Relaxed structures from a DFT study of the aqueous oxidation of the Si-Si bond of SiH3-SiH3 (a cluster model of silicon) by H2O2 with HF; 3 further explicit waters, its parts already together, one-step oxidation

They can include metastable forms and fragments. Learned potentials proposed many of the starting structures.

The reactants' complex (1 F, 15 H, 5 O and 2 Si atoms, singlet), relaxed in B3LYP-D4 in a continuum of water:
23
pbc="F F F"
Si -0.923 1.799 -1.987
Si 0.911 0.333 -2.032
O -0.949 0.246 1.722
O -0.225 -0.398 2.787
F -0.059 -3.313 -0.154
O 1.616 -1.859 1.481
O 0.599 2.375 1.24
O -1.727 -1.574 -0.106
H -1.695 1.664 -3.251
H -0.453 3.205 -1.88
H -1.831 1.51 -0.85
H 0.474 -1.057 -2.317
H 1.639 0.345 -0.735
H 1.857 0.754 -3.1
H -1.439 -0.88 0.547
H -0.384 1.044 1.51
H 1.122 -2.437 0.862
H 0.456 -0.945 2.299
H 2.13 -1.267 0.909
H 0.787 2.855 2.062
H 1.469 2.091 0.918
H -2.584 -1.899 0.213
H -0.79 -2.595 -0.14

The products' complex (1 F, 15 H, 5 O and 2 Si atoms, singlet), relaxed in B3LYP-D4 in a continuum of water:
23
pbc="F F F"
Si 1.786 -0.02 1.685
Si -1.246 0.323 2.306
O 1.593 0.58 -2.347
O 0.22 0.519 1.547
F -2.292 1.156 -1.561
O -1.945 -1.541 -1.19
O -0.145 1.964 -0.881
O 0.737 -1.902 -1.631
H 1.855 -1.449 1.298
H 2.236 0.14 3.088
H 2.611 0.8 0.774
H -2.136 1.396 1.815
H -1.806 -1.006 1.963
H -1.058 0.426 3.772
H 2.504 0.707 -2.039
H -1.36 1.524 -1.27
H -2.137 -0.583 -1.29
H -2.224 -1.76 -0.288
H 1.14 -2.232 -0.814
H 0.003 1.594 0.014
H 0.537 1.502 -1.453
H -0.224 -1.792 -1.419
H 1.353 -0.346 -2.077
